Relaxed surfaces of Pr (P63/mmc)

Miller indices refer to the conventional cell with roughly a = 3.7 Å, c = 11.8 Å. A slab's termination, or an adsorbate's site, needn't be the most stable one. Unless it was free, the lattice is the bulk crystal's, which may come from another functional.

A (0001) slab (Pr4), relaxed in r2SCAN with the first 2 atoms held:
4
Lattice="3.7528 0 0 -1.8764 3.25 0 0 0 24.583" pbc="T T F"
Pr 1.876 1.083 10.788
Pr 0 0 13.795
Pr 0 0 7.919
Pr 0 2.167 16.643

A (10-12) slab (Pr20), relaxed in r2SCAN:
20
Lattice="3.7528 0 0 0 13.6744 0 0 0 27.9507" pbc="T T F"
Pr 1.876 2.147 7.873
Pr 0 5.213 8.37
Pr 1.876 12.192 8.44
Pr 1.876 8.442 8.77
Pr 0 0.602 10.646
Pr 1.876 3.789 11.109
Pr 0 10.55 11.075
Pr 0 6.918 11.569
Pr 1.876 12.721 13.479
Pr 0 2.202 13.975
Pr 1.876 9.04 13.975
Pr 1.876 5.358 14.472
Pr 0 11.161 16.382
Pr 1.876 0.616 16.842
Pr 0 7.529 16.876
Pr 0 3.803 17.305
Pr 1.876 9.637 19.181
Pr 1.876 5.888 19.511
Pr 0 12.866 19.581
Pr 1.876 2.258 20.078

A (10-10) slab (Pr20), relaxed in r2SCAN:
20
Lattice="3.7528 0 0 0 12.0307 0 0 0 30.7269" pbc="T T F"
Pr 0 9.023 7.948
Pr 1.876 0.001 8.897
Pr 1.876 6.015 8.897
Pr 0 3.008 10.092
Pr 1.876 9.023 11.036
Pr 0 6.023 12.049
Pr 0 12.023 12.049
Pr 1.876 3.008 13.193
Pr 0 9.023 14.297
Pr 1.876 0 15.363
Pr 1.876 6.015 15.363
Pr 0 3.008 16.43
Pr 1.876 9.023 17.534
Pr 0 0.008 18.678
Pr 0 6.007 18.678
Pr 1.876 3.008 19.691
Pr 0 9.023 20.634
Pr 1.876 -0.001 21.83
Pr 1.876 6.016 21.83
Pr 0 3.008 22.779

A (10-11) slab (Pr40), relaxed in r2SCAN:
40
Lattice="3.7528 0 0 0 24.9239 0 0 0 31.2479" pbc="T T F"
Pr 0 0.095 8.077
Pr 0 21.507 9.139
Pr 1.876 9.028 9.204
Pr 0 5.882 9.363
Pr 1.876 18.191 9.428
Pr 0 15.067 9.651
Pr 1.876 2.624 9.777
Pr 1.876 24.046 10.939
Pr 0 11.616 11.046
Pr 0 8.162 12.204
Pr 1.876 20.568 12.179
Pr 1.876 5.023 12.422
Pr 0 17.398 12.427
Pr 0 1.796 12.747
Pr 1.876 14.228 12.727
Pr 1.876 10.759 14.075
Pr 0 23.191 14.063
Pr 1.876 7.311 15.381
Pr 0 19.732 15.364
Pr 0 4.112 15.624
Pr 1.876 16.574 15.624
Pr 1.876 0.913 15.867
Pr 0 13.416 15.884
Pr 0 9.957 17.185
Pr 1.876 22.389 17.173
Pr 0 6.428 18.5
Pr 1.876 18.92 18.521
Pr 1.876 3.201 18.826
Pr 0 15.75 18.821
Pr 0 0.062 19.043
Pr 1.876 12.58 19.069
Pr 0 21.532 20.202
Pr 1.876 9.102 20.309
Pr 1.876 5.6 21.471
Pr 0 18.081 21.597
Pr 1.876 14.957 21.82
Pr 0 2.342 21.885
Pr 1.876 24.12 22.044
Pr 0 11.641 22.109
Pr 0 8.129 23.171

A (10-13) slab (Pr48), relaxed in r2SCAN:
48
Lattice="3.7528 0 0 0 30.9711 0 0 0 30.7097" pbc="T T F"
Pr 0 4.095 8.157
Pr 1.876 7.34 8.771
Pr 1.876 11.36 9.103
Pr 0 22.99 9.118
Pr 1.876 15.143 9.206
Pr 0 26.795 9.283
Pr 0 30.709 9.307
Pr 0 18.265 10.17
Pr 1.876 2.49 10.715
Pr 0 5.544 11.415
Pr 0 9.233 11.381
Pr 0 13.062 11.618
Pr 1.876 21.179 11.617
Pr 1.876 24.786 11.614
Pr 1.876 28.601 11.788
Pr 1.876 16.174 12.595
Pr 0 0.45 13.063
Pr 0 18.994 13.834
Pr 1.876 7.283 14.047
Pr 1.876 3.542 14.078
Pr 1.876 11.005 14.107
Pr 0 22.866 14.23
Pr 0 26.567 14.338
Pr 0 14.07 15.155
Pr 1.876 29.455 15.555
Pr 1.876 16.958 16.371
Pr 1.876 20.659 16.479
Pr 0 1.549 16.603
Pr 0 9.012 16.632
Pr 0 5.271 16.662
Pr 1.876 24.531 16.876
Pr 1.876 12.104 17.647
Pr 0 27.351 18.115
Pr 0 14.924 18.921
Pr 0 18.74 19.096
Pr 0 22.347 19.093
Pr 1.876 30.463 19.092
Pr 1.876 3.321 19.329
Pr 1.876 7.01 19.295
Pr 0 10.065 19.995
Pr 1.876 25.261 20.54
Pr 1.876 12.816 21.402
Pr 1.876 16.73 21.427
Pr 0 28.382 21.504
Pr 0 1.194 21.607
Pr 1.876 20.535 21.592
Pr 0 5.214 21.938
Pr 1.876 8.46 22.553

A (20-21) slab (Pr56), relaxed in r2SCAN:
56
Lattice="3.7528 0 0 0 48.5597 0 0 0 26.8328" pbc="T T F"
Pr 0 0.221 8.029
Pr 1.876 9.162 8.119
Pr 0 33.27 8.074
Pr 0 6.08 8.618
Pr 1.876 30.133 8.68
Pr 0 27.04 9.344
Pr 1.876 36.131 9.314
Pr 1.876 2.913 9.412
Pr 0 45.351 9.383
Pr 0 12.033 9.481
Pr 1.876 21.014 9.728
Pr 1.876 42.087 10.118
Pr 0 17.894 10.315
Pr 0 39.008 10.879
Pr 1.876 48.076 10.971
Pr 1.876 32.877 11.13
Pr 0 8.744 11.172
Pr 1.876 14.804 11.19
Pr 0 23.854 11.234
Pr 1.876 5.609 11.754
Pr 0 29.77 11.758
Pr 0 2.418 12.429
Pr 0 35.768 12.418
Pr 1.876 26.677 12.488
Pr 1.876 44.839 12.528
Pr 1.876 11.547 12.569
Pr 0 20.611 12.815
Pr 0 41.699 13.3
Pr 1.876 17.478 13.533
Pr 1.876 38.566 14.018
Pr 0 14.338 14.305
Pr 0 32.5 14.345
Pr 0 47.63 14.264
Pr 1.876 8.199 14.404
Pr 1.876 23.409 14.415
Pr 0 5.008 15.078
Pr 1.876 29.407 15.074
Pr 1.876 35.323 15.599
Pr 0 44.373 15.643
Pr 1.876 1.873 15.661
Pr 0 26.3 15.702
Pr 0 11.101 15.861
Pr 1.876 20.169 15.954
Pr 1.876 41.283 16.518
Pr 0 17.09 16.715
Pr 0 38.163 17.105
Pr 0 7.705 17.421
Pr 1.876 13.826 17.45
Pr 1.876 47.144 17.352
Pr 0 23.046 17.519
Pr 1.876 32.137 17.489
Pr 1.876 4.537 18.214
Pr 0 29.044 18.153
Pr 0 1.455 18.714
Pr 1.876 10.396 18.803
Pr 1.876 25.907 18.759
